Relaxed structures: amorphous Al43Si31B21P5 oxide

A learned potential made each cell by melting and quenching, and DFT then relaxed it at 0 K.

A cell of the glass, with its volume free (Al16B8O63P2Si11), relaxed in r2SCAN+rVV10:
100
Lattice="10.7456 0 0 0 10.7456 0 0 0 10.7456" pbc="T T T"
Al 7.097 7.637 0.108
Al 4.752 6.245 0.42
O 8.201 0.736 0.551
Al 6.963 1.95 0.633
O 9.988 3.877 0.592
O 1.344 8.341 0.62
O 8.282 8.723 0.71
O 1.794 3.621 0.848
Al 1.778 6.555 0.798
O 6.565 6.155 1.027
O 7.379 3.495 1.353
O 3.367 6.453 1.405
Si 8.538 10.174 1.379
O 5.872 1.224 1.793
O 3.418 2.045 1.882
O 0.425 6.131 1.899
O 10.19 10.388 1.857
Si 6.867 4.837 1.971
Al 9.952 4.838 1.968
Al 0.841 9.288 1.978
P 2.245 2.97 2.193
O 1.075 2.17 2.718
Si 4.69 1.436 2.772
O 8.338 5.29 2.774
O 7.803 10.145 2.825
O 5.631 4.804 2.954
O 2.744 4.045 3.14
O 1.65 10.511 3.054
O 4.018 0.055 3.336
Al 10.734 0.768 3.275
O 0.625 8.252 3.401
O 10.688 4.436 3.564
Al 0.497 6.385 3.69
O 6.372 8.389 3.651
B 7.311 9.354 3.821
B 2.769 10.739 3.88
O 4.912 2.533 3.985
Al 4.297 4.358 3.99
O 9.738 1.956 4.112
Si 8.472 5.7 4.427
O 9.68 6.706 4.449
O 4.225 6.212 4.539
O 10.157 10.077 4.487
B 0.203 8.909 4.57
Si 10.283 3.339 4.713
O 1.835 6.155 4.757
Al 5.812 7.197 4.788
O 7.058 6.037 4.987
O 7.84 9.59 5.091
O 2.55 0.187 5.207
B 3.043 6.519 5.159
O 8.942 4.3 5.3
B 9.052 9.995 5.529
O 0.501 8.425 5.745
Al 5.367 2.487 5.785
O 4.118 3.885 5.833
O 0.542 3.178 5.938
O 5.048 0.823 6.025
O 6.851 3.226 6.175
O 5.341 7.894 6.297
O 3.024 7.303 6.352
Si 3.635 0.234 6.488
B 4.12 8.247 6.61
Si 8.093 3.94 6.822
O 9.39 10.164 6.786
Al 1.231 7.38 6.867
O 3.668 9.438 7.006
B 3.911 4.056 7.22
O 0.694 5.84 7.404
Al 0.034 2.694 7.531
O 7.933 5.403 7.518
O 9.105 3.036 7.622
O 3.126 1.048 7.74
O 9.122 7.599 7.731
O 2.889 4.714 7.802
O 0.44 1.136 8.041
O 4.865 3.434 7.952
Al 9.97 9.107 8.029
O 0.93 8.453 8.229
Si 1.522 5.142 8.572
P 8.526 6.448 8.574
O 0.772 3.679 9.018
O 7.27 7.052 9.229
Al 3.49 0.696 9.411
Si 0.411 0.489 9.482
O 3.398 8.152 9.534
Si 4.89 3.275 9.631
O 9.446 5.845 9.559
O 10.141 9.996 9.556
Al 1.806 8.797 9.691
O 6.251 2.479 9.897
O 1.666 5.948 9.926
O 4.613 10.184 9.934
O 1.912 10.585 9.858
O 3.647 2.306 10.006
B 4.467 8.848 10.034
O 4.761 4.756 10.273
O 0.275 1.641 10.611
Si 0.484 3.22 10.627
O 5.351 7.989 10.727

A cell of the glass, with its volume free (Al16B8O65P2Si12), relaxed in r2SCAN+rVV10:
103
Lattice="11.0255 0 0 0 11.0255 0 0 0 11.0255" pbc="T T T"
O 10.514 1.268 0.206
O 4.055 5.038 0.214
Al 8.244 9.727 0.164
Si 2.6 1.263 0.318
Al 8.062 6.986 0.327
Si 4.83 10.397 0.472
Si 4.657 3.546 0.573
O 6.246 6.464 0.821
B 3.395 7.89 0.809
O 3.355 10.917 0.798
O 0.314 5.308 0.97
O 4.722 8.759 1.021
O 7.321 8.519 1.145
O 8.523 0 1.198
O 5.931 0.074 1.368
O 1.631 1.796 1.514
O 9.05 6.163 1.487
Si 0.046 1.399 1.716
Si 5.958 7.814 1.717
O 2.841 7.508 1.925
P 10.438 5.953 2.072
Si 7.331 0.351 2.206
O 4.78 3.363 2.165
O 0.072 10.864 2.299
O 0.07 7.249 2.5
O 7.388 1.856 2.725
O 10.311 2.309 2.765
Al 1.677 7.57 3.213
O 5.675 7.613 3.24
O 10.331 5.045 3.264
O 7.336 10.379 3.446
O 1.545 9.286 3.475
P 0.583 10.408 3.682
Si 4.737 3.402 3.765
Al 10.186 3.497 4.009
O 1.334 0.55 4.323
O 4.471 1.857 4.287
Al 7.336 2.318 4.347
O 3.563 4.341 4.295
O 6.228 3.701 4.395
O 10.401 10.029 4.54
O 2.025 6.776 4.693
O 0.654 3.323 4.964
O 8.654 3.402 4.954
O 7.443 6.137 4.986
Al 6 7.616 4.96
O 7.712 8.355 5.029
Al 7.249 10.114 5.11
B 8.344 7.163 5.19
B 3.795 1.423 5.387
Al 2.302 3.973 5.385
O 5.607 9.446 5.502
O 7.053 1.046 5.581
Al 1.021 1.696 5.598
O 9.63 7.005 5.595
Al 7.402 4.535 5.795
O 3.269 9.156 5.789
B 4.319 9.964 5.757
O 2.715 2.199 5.885
O 4.725 6.808 5.922
Al 3.051 7.456 5.912
O 4.131 0.28 6
Al 10.219 10.242 6.289
O 10.733 0.916 6.428
O 8.44 10.377 6.553
O 6.089 4.414 6.907
O 2.208 4.713 6.919
Si 10.362 7.395 7.002
O 11.009 8.845 6.96
Si 7.66 0.75 7.098
B 1.686 5.881 7.303
Al 5.384 5.91 7.325
O 0.227 5.982 7.315
O 8.614 5.025 7.409
O 2.404 7.001 7.498
O 6.782 7.001 7.511
O 8.709 1.832 7.579
B 10.165 1.668 7.7
O 10.824 2.913 7.74
Al 10.22 4.482 8.025
O 6.424 0.375 8.072
O 9.274 7.399 8.211
Si 8.03 6.356 8.253
O 10.426 0.634 8.684
O 4.809 5.859 9.003
B 6.39 10.666 9.244
O 10.173 5.063 9.656
O 1.744 5.298 9.694
O 7.509 10.082 9.693
O 7.568 6.104 9.831
Al 3.299 5.989 9.936
O 5.183 10.517 9.924
Si 0.154 0.368 10.05
O 1.723 0.812 10.052
O 0.358 7.399 10.347
Al 5.887 5.386 10.408
Si 0.382 5.757 10.388
O 0.013 9.785 10.354
B 10.608 8.497 10.473
O 3.252 7.614 10.561
O 6.074 3.703 10.835
O 9.27 8.312 10.822
O 3.715 2.367 10.997

A cell of the glass, with its volume free (Al16B8O63P2Si11), relaxed in r2SCAN+rVV10:
100
Lattice="10.9777 0 0 0 10.9777 0 0 0 10.9777" pbc="T T T"
O 7.162 1.76 0.063
O 0.418 0.204 0.161
B 6.743 7.949 0.179
O 8.965 10.258 0.193
O 8.423 5.304 0.541
O 6.041 6.777 0.518
O 3.042 10.89 0.548
O 0.187 3.996 0.551
O 5.758 10.859 0.619
O 1.469 8.805 0.899
O 7.731 8.391 0.986
Si 1.587 10.419 1.001
O 4.453 2.351 1.054
B 8.226 9.682 1.129
Al 4.372 0.647 1.336
O 6.137 3.987 1.445
Al 9.767 4.331 1.44
Al 6.919 5.571 1.499
Al 7.275 2.477 1.719
B 4.881 3.374 1.79
O 8.837 3.016 1.962
O 7.88 10.316 2.299
O 1.464 10.935 2.571
O 9.941 5.401 2.82
O 4.228 3.864 2.885
O 6.396 1.812 3.002
O 5.702 8.621 2.957
O 7.033 6.2 3.097
O 4.1 0.468 3.199
Si 6.969 9.478 3.36
Si 2.502 0.613 3.591
O 3.907 6.583 3.562
Al 5.542 7.051 3.681
O 2.296 2.196 3.841
B 9.945 4.598 3.905
O 8.073 8.51 4.101
Si 3.415 3.336 4.185
O 10.805 3.636 4.228
Al 5.529 1.232 4.326
O 6.404 10.52 4.516
Al 8.101 6.625 4.593
O 2.692 4.588 4.845
O 8.856 4.933 4.812
Si 2.956 6.21 4.812
O 1.574 6.992 4.923
O 2.271 10.786 5.024
O 0.086 9.521 5.103
O 4.528 2.576 5.16
Al 9.353 9.091 5.224
O 6.357 6.773 5.339
O 0.115 0.971 5.44
O 9.578 7.345 5.477
Al 10.77 2.662 5.663
P 0.873 10.685 5.689
O 8.632 10.53 5.885
Al 0.253 6.964 6.036
O 6.279 1.262 6.082
B 8.826 4.358 6.135
O 3.894 6.488 6.122
Si 7.053 10.772 6.074
O 9.222 3.093 6.33
Si 5.405 6.227 6.608
O 0.281 5.328 6.653
O 0.969 3.004 6.945
O 5.772 4.614 6.87
Al 5.425 2.72 6.955
O 8.318 5.199 7.04
O 6.517 9.729 7.123
O 1.185 10.444 7.182
O 0.402 7.94 7.445
P 1.009 4.383 7.58
O 2.471 4.805 7.844
O 5.63 7.039 7.946
O 6.845 2.726 8.145
O 4.118 2.777 8.119
Al 7.195 4.457 8.117
Si 0.756 9.236 8.24
O 4.268 9.698 8.688
Al 6.013 9.689 8.762
O 0.291 4.422 8.946
Si 3.516 4.007 8.954
O 10.535 9.756 9.148
O 2.04 8.88 9.228
B 3.487 8.835 9.265
O 6.717 0.222 9.414
O 9.448 1.166 9.427
Al 7.955 2.055 9.391
O 4.531 5.084 9.539
O 7.089 5.572 9.526
O 8.515 3.779 9.647
Al 5.391 6.615 9.653
O 6.407 8.394 9.926
O 2.447 3.631 10.135
O 3.796 7.743 10.09
B 8.053 4.893 10.239
Si 10.096 10.922 10.21
Si 1.128 4.55 10.4
O 1.469 6.111 10.607
B 6.49 0.574 10.717
Al 2.088 7.667 10.749

A cell of the glass, with its volume free (Al16B8O65P2Si12), relaxed in r2SCAN+rVV10:
103
Lattice="11.2488 0 0 0 11.2488 0 0 0 11.2488" pbc="T T T"
O 3.617 0.296 0.167
O 2.189 5.439 0.159
B 4.689 10.666 0.217
Al 8.536 2.583 0.409
O 5.659 2.407 0.458
Al 4.117 5.741 0.481
O 7.392 6.69 0.504
B 5.211 3.637 0.634
Al 0.261 1.827 0.688
O 4.619 9.42 0.702
Si 0.73 4.822 0.873
Si 8.331 7.912 0.875
O 2.147 8.443 1.05
O 1.062 3.307 1.202
O 4.198 4.114 1.503
O 9.774 7.443 1.494
O 4.309 6.999 1.569
Si 3.656 8.46 1.616
O 10.558 0.895 1.798
O 7.67 8.979 1.834
O 8.065 2.516 2.015
O 0.273 5.617 2.202
Si 10.351 6.608 2.746
B 3.578 3.859 2.818
O 3.646 9.01 3.116
Si 9.951 0.501 3.209
O 8.278 0.1 3.252
O 5.646 1.746 3.294
Al 7.329 1.687 3.313
O 3.46 2.606 3.255
B 4.331 1.532 3.401
Al 7.494 9.694 3.366
O 3.162 4.964 3.451
O 3.763 0.322 3.629
O 9.159 5.959 3.618
O 10.606 10.438 3.844
O 11.118 7.555 3.854
O 5.948 10.053 3.944
Si 4.351 10.119 4.071
O 10.013 1.778 4.225
O 6.494 6.597 4.59
O 8.455 8.625 4.559
Al 8.187 6.822 4.761
O 7.795 2.29 4.964
B 9.203 2.51 5.037
Al 3.017 5.713 4.991
Al 9.859 9.561 5.092
Si 0.411 7.221 5.341
O 2.02 7.229 5.29
O 4.303 6.875 5.427
O 3.844 9.738 5.536
B 5.655 6.666 5.622
O 9.692 3.436 5.859
O 11.184 5.892 6.045
Al 3.326 8.24 6.148
O 11.071 8.549 6.123
O 2.695 4.688 6.311
O 8.514 6.065 6.456
O 5.18 1.927 6.56
Al 6.876 2.357 6.605
Al 9.903 4.924 6.643
O 9.66 10.426 6.606
O 5.995 6.542 6.94
O 6.994 4.037 7.097
Si 7.191 5.57 7.44
Si 10.819 9.664 7.405
O 0.852 3.137 7.469
O 7.718 1.261 7.595
Si 2.245 3.945 7.629
O 2.933 8.55 7.764
O 0.879 10.417 7.786
Si 4.337 1.683 7.904
O 3.525 0.321 8.041
B 10.868 2.933 8.004
O 3.349 2.965 8.219
Al 2.553 10.171 8.234
O 10.156 4.21 8.327
O 10.315 1.819 8.415
O 10.185 8.739 8.639
Al 8.806 1.039 8.843
O 1.926 5.1 8.841
O 7.471 5.896 8.971
O 5.368 1.814 9.181
O 9.333 10.812 9.658
O 1.399 7.314 9.846
P 2.303 6.117 9.91
O 3.792 6.367 10.025
P 9.801 9.426 9.995
Al 9.93 4.14 10.11
O 2.308 10.114 10.059
O 7.766 1.572 10.366
Si 6.132 1.391 10.489
Al 7.171 5.458 10.603
O 8.685 8.613 10.64
O 8.317 4.166 10.827
Al 1.391 8.799 10.827
B 2.391 0.065 10.851
O 11.01 5.192 10.901
O 11.008 9.402 10.901
O 1.333 0.834 11.028
O 10.186 2.574 10.983
O 5.901 11.136 11.021
O 5.577 4.752 11.127

A cell of the glass, with its volume free (Al17B8O64PSi12), relaxed in r2SCAN+rVV10:
102
Lattice="11.1083 0 0 0 11.1083 0 0 0 11.1083" pbc="T T T"
O 2.993 7.543 0.09
Si 8.078 4.756 0.213
O 9.119 5.981 0.159
O 6.904 1.535 0.268
B 10.492 5.961 0.33
Si 8.466 1.811 0.384
Si 7.47 8.558 0.506
Si 3.184 2.263 0.623
O 5.23 6.024 1.01
O 6.784 10.052 0.97
Al 1.511 4.601 1.083
O 10.979 4.991 1.167
O 10.713 10.519 1.338
O 4.414 1.743 1.531
O 7.142 4.684 1.526
Al 3.763 6.959 1.492
O 2.01 2.951 1.602
O 9.152 1.501 1.8
B 5.924 5.193 1.92
O 2.637 5.522 2.021
O 7.663 7.788 1.954
O 4.638 8.964 2.287
Si 10.224 0.445 2.446
Al 5.954 10.091 2.542
B 4.31 1.26 2.781
O 0.355 1.193 3.098
O 5.392 4.925 3.118
O 5.339 0.487 3.323
Al 1.682 2.182 3.251
O 3.58 7.295 3.312
B 7.734 8.049 3.285
B 4.1 8.567 3.501
O 3.265 1.511 3.608
O 9.402 10.779 3.627
Al 2.468 6.008 3.689
O 7.023 9.223 3.731
O 0.875 6.625 3.903
O 8.348 7.278 4.195
O 1.328 3.417 4.46
O 0.049 9.126 4.621
O 4.117 9.238 4.624
Al 5.159 4.45 4.768
O 3.239 4.835 4.886
Si 10.015 10.229 5.025
O 5.316 2.784 5.131
Si 0.587 7.692 5.052
Al 4.992 1.101 5.165
O 9.335 4.716 5.538
Al 9.016 6.404 5.528
Al 7.166 9.616 5.518
P 2.131 3.954 5.645
O 5.636 5.818 5.744
O 10.691 0.335 5.811
O 6.017 10.884 5.825
O 1.975 7.688 5.909
O 8.825 9.576 5.88
O 3.646 0.316 6.114
O 10.624 7.041 6.146
Al 4.536 9.786 6.231
O 6.101 8.447 6.335
O 2.763 2.89 6.485
O 1.353 4.926 6.482
Si 6.251 6.891 6.746
O 10.329 2.704 6.881
O 7.898 6.571 6.91
Si 9.446 4.03 7.001
Si 10.641 1.157 7.197
Al 2.674 1.269 7.253
Al 0.389 6.043 7.42
Si 2.26 8.29 7.394
O 3.761 8.783 7.469
O 1.125 9.413 7.625
O 7.991 3.864 7.701
O 1.022 1.058 7.791
O 9.35 0.624 8.039
O 10.184 5.123 8.041
Al 7.514 5.381 8.337
O 6.01 6.452 8.301
O 1.675 6.999 8.38
O 3.609 1.11 8.675
B 1.068 9.919 8.931
B 8.574 0.42 9.117
O 7.332 11.042 9.186
O 11.015 9.994 9.542
O 2.29 10.026 9.565
O 4.193 5.486 9.695
Si 3.311 0.125 9.9
O 7.087 5.155 10.058
Al 5.654 6.344 10.18
Al 1.812 6.792 10.224
B 3.413 4.597 10.272
O 9.216 0.711 10.422
O 2.061 4.951 10.504
O 4.69 10.743 10.527
Al 6.335 0.058 10.646
O 0.162 6.83 10.742
O 6.434 7.832 10.654
O 3.815 3.394 10.781
O 8.839 8.966 10.943
Al 10.064 10.161 10.923
O 2.487 1.03 11.019
O 8.792 3.335 11.039

A cell of the glass, with its volume free (Al16B8O65P2Si12), relaxed in r2SCAN+rVV10:
103
Lattice="10.928 0 0 0 10.928 0 0 0 10.928" pbc="T T T"
O 7.707 4.87 0.083
Si 1.627 4.201 0.161
O 0.505 10.68 0.287
Si 2.069 10.822 0.699
O 2.751 7.427 0.904
O 5.146 0.257 0.953
O 9.748 8.787 1.018
Al 5.686 9.547 1.212
Si 5.586 1.776 1.342
O 7.855 7.176 1.339
O 2.233 1.359 1.354
O 7.419 9.609 1.371
Si 7.707 5.498 1.52
O 2.124 3.96 1.683
P 8.415 8.529 1.716
O 2.312 9.765 1.915
O 4.4 2.568 2.114
Si 3.112 8.378 2.139
O 6.974 1.789 2.159
Si 2.79 2.587 2.228
O 6.338 5.305 2.342
O 4.674 8.645 2.261
O 9.054 5.131 2.36
O 10.8 6.673 2.892
B 7.201 0.96 3.243
B 9.717 5.959 3.203
O 8.667 8.586 3.224
B 5.762 6.173 3.283
O 8.421 0.48 3.493
O 2.427 7.718 3.546
O 4.468 5.962 3.609
O 2.265 2.499 3.797
O 6.493 7.178 3.81
O 0.038 9.488 3.752
Al 0.657 7.83 3.901
O 6.066 0.59 3.965
Al 9.239 10.122 4.254
O 9.066 6.202 4.496
B 0.631 10.473 4.545
Al 3.217 6.496 4.631
O 1.934 10.643 4.701
O 10.8 4.388 4.811
Al 7.831 7.616 4.778
Al 1.378 3.634 5.004
O 10.541 0.244 5.172
Al 2.503 1.277 5.151
O 2.655 4.836 5.214
Si 5.673 1.044 5.487
O 8.484 9.152 5.508
O 0.683 7.432 5.564
O 4.098 1.289 5.656
Si 9.622 5.078 5.676
O 6.506 2.321 5.881
O 1.197 2.165 6.034
O 8.547 4.019 6.128
O 3.731 6.769 6.339
O 5.659 4.929 6.399
O 7.304 7.104 6.363
O 6.073 10.658 6.389
Al 3.894 4.949 6.509
B 10.697 7.335 6.596
Al 10.791 1.086 6.814
O 10.133 6.09 6.839
Al 7.018 3.62 6.909
Si 6.42 6.155 7.245
Al 8.83 9.387 7.241
O 9.207 0.216 7.32
O 10.292 8.417 7.311
O 2.378 8.832 7.296
B 1.631 9.808 7.466
B 5.959 9.898 7.462
O 1.037 10.91 7.603
O 3.542 3.98 7.838
Al 3.774 7.808 7.83
O 4.725 9.495 8.049
O 7.27 5.113 8.123
O 7.125 9.36 8.054
O 1.224 3.889 8.306
O 5.491 7.073 8.26
O 10.37 1.995 8.495
O 6.737 2.772 8.456
B 2.55 3.873 8.728
Al 9.242 0.672 9.023
O 5.521 0.741 9.135
O 9.67 4.535 9.08
Si 10.807 3.467 9.15
O 2.938 7.152 9.221
Al 6.62 8.105 9.295
Al 8.304 5.5 9.498
O 8.044 7.229 9.547
P 6.517 1.821 9.568
O 9.604 9.981 9.579
Al 4.577 10.326 9.719
O 7.857 1.173 9.948
O 2.843 3.782 10.075
O 0.721 8.238 10.24
O 2.981 10.5 10.331
O 5.58 9.003 10.442
Si 1.93 7.15 10.455
O 0.368 3.242 10.7
Si 10.615 9.391 10.668
O 5.914 2.509 10.821
O 1.214 5.724 10.76
